Relaxed crystal structures

NaLuO2 (C2/c), relaxed in r2SCAN:
{"group": "C2/c", "cell": {"a": 6.543, "b": 12.956, "c": 5.791, "beta": 123.05}, "sites": [["Na", "4e", 0, 0.0558, 0.25], ["Na", "4e", 0, 0.8198, 0.25], ["Lu", "4e", 0, 0.3067, 0.25], ["Lu", "4e", 0, 0.5672, 0.25], ["O", "8f", 0.2069, 0.4366, 0.2106], ["O", "8f", 0.2308, 0.3119, 0.7124]]}

NaLuO2 (P4/mmm), relaxed in r2SCAN:
{"group": "P4/mmm", "cell": {"a": 2.862, "c": 5.891}, "sites": [["Lu", "1a", 0, 0, 0], ["Na", "1b", 0, 0, 0.5], ["O", "2h", 0.5, 0.5, 0.2119]]}

NaTlF2 (R-3m), relaxed in r2SCAN:
{"group": "R-3m", "cell": {"a": 3.494, "c": 18.465}, "sites": [["Na", "3a", 0, 0, 0], ["Tl", "3b", 0, 0, 0.5], ["F", "6c", 0, 0, 0.2674]]}
